Relaxed surfaces of SiAl3S8In3 (P-1)

Miller indices refer to the conventional cell with roughly a = 7.2 Å, b = 7.2 Å, c = 14.7 Å, alpha = 97.0°, beta = 97.0°, gamma = 90.0°. A slab's termination, or an adsorbate's site, needn't be the most stable one. Unless it was free, the lattice is the bulk crystal's, which may come from another functional.

A (001) slab (6 Al, 6 In, 16 S and 2 Si atoms), relaxed in r2SCAN+rVV10:
30
Lattice="7.0652 0 0 0.0279 7.1768 0 0 0 27.0724" pbc="T T F"
S 0.8 1.325 7.15
S 4.462 1.324 7.153
In 0.918 4.908 7.789
Si 6.153 1.328 8.421
Al 2.642 1.326 8.485
S 6.099 3.117 9.628
S 6.113 6.731 9.644
S 2.639 3.184 9.771
S 2.656 6.661 9.795
Al 0.795 3.089 11.045
Al 0.805 6.755 11.062
In 4.331 4.891 11.553
In 3.899 1.295 12.016
S 0.674 4.918 12.332
S 0.894 1.338 12.444
S 3.267 3.183 14.628
S 3.515 6.781 14.74
In 0.262 3.227 15.056
In 6.923 6.807 15.519
Al 3.366 1.432 16.027
Al 3.384 4.943 16.01
S 1.522 1.338 17.301
S 1.533 5.037 17.278
S 5.127 1.405 17.444
S 5.141 4.967 17.428
Al 1.52 3.195 18.588
Si 5.073 3.193 18.651
In 3.271 6.79 19.283
S 3.361 3.197 19.922
S 6.764 3.198 19.919

A (11-2) slab (30 Al, 30 In, 80 S and 10 Si atoms), relaxed in r2SCAN+rVV10 with the first 34 atoms held:
150
Lattice="10.0513 0 0 0.3152 16.1465 0 0 0 37.808" pbc="T T F"
S 10.121 14.931 16.502
S 5.034 15.139 16.517
S 0.544 6.759 16.625
S 5.509 6.967 16.64
Al 1.04 0.489 17.201
Al 9.371 8.551 17.266
In 8.011 5.033 17.467
S 7.469 12.687 17.635
S 2.949 4.511 17.654
In 2.262 13.088 17.7
S 9.809 2.233 17.916
S 0.492 10.336 17.943
In 5.609 9.544 18.206
Si 1.769 6.163 18.281
Al 8.867 14.32 18.259
S 3.078 7.729 18.926
S 8.006 7.855 18.913
S 2.677 15.961 18.895
S 7.605 16.087 18.882
Si 8.599 1.506 19.527
Al 1.816 9.496 19.549
In 5.074 14.272 19.602
S 0.558 5.437 19.892
S 10.191 13.479 19.865
In 8.421 10.728 20.108
S 7.419 3.158 20.154
S 3.214 11.128 20.173
In 2.357 2.637 20.341
Al 1.312 15.265 20.541
Al 9.328 7.18 20.607
S 4.859 0.702 21.168
S 9.823 0.91 21.183
S 5.649 8.676 21.291
S 0.562 8.884 21.306
S 9.986 10.986 7.002
S 0.464 2.949 7.164
Al 0.746 12.623 8.174
S 2.754 0.61 8.341
Al 9.61 4.584 8.295
In 2.234 9.42 8.314
In 8.066 1.231 8.417
S 0.439 6.534 8.621
S 9.832 14.555 8.565
S 7.231 8.753 8.654
Al 8.712 10.387 8.807
Si 1.647 2.228 8.86
In 5.159 5.877 8.992
S 2.551 12.267 9.356
S 7.837 4.147 9.496
S 7.457 12.168 9.464
S 2.928 3.831 9.561
In 5.306 10.146 10.238
Si 8.655 13.771 10.2
Al 1.733 5.619 10.254
S 0.218 9.721 10.332
S 0.217 1.657 10.42
In 8.351 7.434 10.727
In 2.551 15.323 10.714
S 3.179 7.251 10.769
S 7.516 15.445 10.815
Al 1.288 11.537 11.137
Al 9.12 3.437 11.267
S 5.046 13.008 11.803
S 9.947 13.191 11.797
S 5.496 4.879 11.933
S 0.513 4.967 12.009
Al 4.277 6.641 12.639
Al 6.254 14.718 12.556
S 7.853 2.608 12.924
In 2.933 3.098 12.867
S 2.373 10.815 12.926
In 7.155 11.246 13.021
S 5.468 8.417 13.249
S 4.71 0.334 13.278
In 0.17 7.587 13.365
Si 6.704 4.26 13.593
Al 3.784 12.435 13.555
S 7.623 14.043 14.218
S 2.506 14.162 14.238
S 8.02 5.789 14.307
S 2.883 5.973 14.253
Al 6.756 7.586 14.889
In 10.072 12.352 14.875
Si 3.797 15.731 14.866
S 5.475 3.527 15.182
S 5.101 11.563 15.166
In 3.166 8.77 15.441
S 2.317 1.248 15.5
S 8.179 9.201 15.488
In 7.293 0.691 15.689
Al 4.213 5.275 15.933
Al 6.259 13.343 15.873
Al 6.155 2.394 21.875
Al 4.424 10.472 21.934
In 3.075 6.978 22.119
S 8.051 6.421 22.308
S 2.504 14.615 22.319
In 7.517 15.046 22.367
S 4.893 4.142 22.626
S 5.582 12.253 22.642
Al 3.612 0.083 22.919
Si 6.886 8.084 22.942
In 0.611 11.463 22.933
S 2.348 1.88 23.501
S 7.485 1.696 23.555
S 8.177 9.653 23.57
S 3.06 9.773 23.59
Si 3.664 3.409 24.215
Al 6.899 11.381 24.253
In 0.146 0.082 24.443
S 5.658 7.335 24.53
S 5.215 15.398 24.559
In 3.528 12.57 24.787
In 7.435 4.571 24.941
S 2.514 5.061 24.884
S 8.31 13.001 24.882
Al 6.091 1.028 25.169
Al 4.429 9.097 25.252
S 9.855 2.702 25.799
S 4.872 2.79 25.875
S 0.736 10.625 26.011
S 5.637 10.808 26.005
Al 1.248 4.232 26.54
Al 9.395 12.278 26.671
S 7.189 0.418 27.039
S 3.167 8.37 26.993
In 2.017 0.235 27.081
In 8.132 8.492 27.094
S 10.15 6.012 27.388
S 0.414 14.095 27.476
Al 8.634 2.05 27.554
Si 2.028 10.044 27.608
In 5.377 13.67 27.57
S 7.44 3.838 28.247
S 2.531 3.522 28.312
S 3.226 11.647 28.344
S 8.132 11.549 28.452
In 5.209 1.792 28.816
Si 8.721 5.441 28.948
Al 1.971 13.428 29.001
S 9.929 1.135 29.187
S 0.851 9.26 29.243
S 3.452 15.063 29.154
In 2.302 6.438 29.391
Al 0.758 3.085 29.513
S 7.614 7.059 29.467
In 8.449 14.396 29.494
Al 9.937 11.192 29.634
S 9.904 4.72 30.644
S 0.696 12.83 30.806
